Relaxed crystal structures

Mg3Co2O6 (C2/m), relaxed in r2SCAN:
{"group": "C2/m", "cell": {"a": 4.889, "b": 8.719, "c": 5.043, "beta": 109.29}, "sites": [["Co", "4g", 0, 0.1633, 0], ["Mg", "2b", 0, 0.5, 0], ["Mg", "4h", 0, 0.6641, 0.5], ["O", "4i", 0.2425, 0, 0.2297], ["O", "8j", 0.2417, 0.3179, 0.2235]]}

Mg3Co2O6 (C2/m), no spin, relaxed in r2SCAN:
{"group": "C2/m", "cell": {"a": 15.03, "b": 2.883, "c": 5.079, "beta": 108.09}, "sites": [["Co", "4i", 0.1697, 0, 0.5114], ["Mg", "4i", 0.3451, 0, -0.0022], ["Mg", "2d", 0, 0.5, 0.5], ["O", "4i", 0.0909, 0, 0.7386], ["O", "4i", 0.25, 0, 0.2651], ["O", "4i", 0.3995, 0, 0.691]]}

Ca3Rh2O6 (C2/m), relaxed in r2SCAN:
{"group": "C2/m", "cell": {"a": 16.966, "b": 3.228, "c": 5.534, "beta": 107.29}, "sites": [["Rh", "4i", 0.1723, 0, 0.5199], ["Ca", "4i", 0.3395, 0, -0.0106], ["Ca", "2d", 0, 0.5, 0.5], ["O", "4i", 0.0933, 0, 0.7404], ["O", "4i", 0.253, 0, 0.2833], ["O", "4i", 0.392, 0, 0.6677]]}

Ca3Rh2O6 (C2/m), relaxed in r2SCAN:
{"group": "C2/m", "cell": {"a": 5.271, "b": 9.873, "c": 5.631, "beta": 109.98}, "sites": [["Rh", "4g", 0, 0.1633, 0], ["Ca", "2b", 0, 0.5, 0], ["Ca", "4h", 0, 0.6616, 0.5], ["O", "4i", 0.2209, 0, 0.226], ["O", "8j", 0.2412, 0.3156, 0.2135]]}

Cd3Co2O6 (C2/m), relaxed in r2SCAN:
{"group": "C2/m", "cell": {"a": 16.121, "b": 2.983, "c": 5.707, "beta": 105.64}, "sites": [["Co", "4i", 0.1766, 0, 0.5199], ["Cd", "4i", 0.3467, 0, -0.0146], ["Cd", "2d", 0, 0.5, 0.5], ["O", "4i", 0.1024, 0, 0.7288], ["O", "4i", 0.2527, 0, 0.3078], ["O", "4i", 0.3869, 0, 0.6546]]}

Ba3Au2O6 (C2/m), relaxed in r2SCAN:
{"group": "C2/m", "cell": {"a": 7.352, "b": 10.147, "c": 6.902, "beta": 116.53}, "sites": [["Au", "4g", 0, 0.1507, 0], ["Ba", "2b", 0, 0.5, 0], ["Ba", "4h", 0, 0.813, 0.5], ["O", "4i", 0.0752, 0, 0.2207], ["O", "8j", 0.1102, 0.2886, 0.2309]]}

Ba3Au2O6 (Pmmm), relaxed in r2SCAN:
{"group": "Pmmm", "cell": {"a": 3.631, "b": 6.014, "c": 9.182}, "sites": [["Ba", "1a", 0, 0, 0], ["Ba", "2r", 0, 0.5, 0.3024], ["Au", "2s", 0.5, 0, 0.3368], ["O", "2p", 0.5, 0.2347, 0.5], ["O", "4v", 0.5, 0.2307, 0.1823]]}

Sr3Au2O6 (Pmmm), relaxed in r2SCAN:
{"group": "Pmmm", "cell": {"a": 3.387, "b": 5.807, "c": 8.834}, "sites": [["Sr", "1a", 0, 0, 0], ["Sr", "2r", 0, 0.5, 0.2968], ["Au", "2s", 0.5, 0, 0.3342], ["O", "2p", 0.5, 0.25, 0.5], ["O", "4v", 0.5, 0.2375, 0.1745]]}

Sr3Ag2O6 (Pmmm), relaxed in r2SCAN:
{"group": "Pmmm", "cell": {"a": 3.366, "b": 5.822, "c": 8.777}, "sites": [["Sr", "1a", 0, 0, 0], ["Sr", "2r", 0, 0.5, 0.2989], ["Ag", "2s", 0.5, 0, 0.3365], ["O", "2p", 0.5, 0.2521, 0.5], ["O", "4v", 0.5, 0.2355, 0.1763]]}

Ca3Co2O6 (C2/m), relaxed in r2SCAN:
{"group": "C2/m", "cell": {"a": 16.375, "b": 3.065, "c": 5.554, "beta": 105.77}, "sites": [["Co", "4i", 0.1748, 0, 0.5187], ["Ca", "4i", 0.3398, 0, -0.011], ["Ca", "2d", 0, 0.5, 0.5], ["O", "4i", 0.0985, 0, 0.7312], ["O", "4i", 0.2537, 0, 0.2988], ["O", "4i", 0.3863, 0, 0.6578]]}

Sr3Au2O6 (P1), relaxed in r2SCAN:
{"group": "P1", "cell": {"a": 7.292, "b": 3.811, "c": 7.116, "alpha": 74.16, "beta": 75.21, "gamma": 90.65}, "sites": [["Au", "1a", 0, 0, 0], ["Au", "1a", 0.5072, -0.0061, 0.0105], ["O", "1a", 0.247, 0.1945, 0.0371], ["O", "1a", 0.7546, 0.7673, -0.0048], ["O", "1a", 0.9113, 0.8584, 0.3069], ["O", "1a", 0.4327, 0.83, 0.3254], ["O", "1a", 0.1121, 0.147, 0.6996], ["O", "1a", 0.5545, 0.1537, 0.7099], ["Sr", "1a", 0.1419, 0.3684, 0.3542], ["Sr", "1a", 0.6744, 0.3273, 0.3476], ["Sr", "1a", 0.3335, 0.6541, 0.7077]]}

Sr3Au2O6 (Amm2), relaxed in r2SCAN:
{"group": "Amm2", "cell": {"a": 5.814, "b": 3.493, "c": 18.032}, "sites": [["Au", "2a", 0, 0, 0.0805], ["Au", "2a", 0, 0, 0.9183], ["Sr", "2a", 0, 0, 0.7338], ["Sr", "2b", 0.5, 0, 0.5959], ["Sr", "2b", 0.5, 0, 0.3941], ["O", "4c", 0.2485, 0, 0.0004], ["O", "4c", 0.2404, 0, 0.1587], ["O", "4c", 0.2447, 0, 0.8426]]}
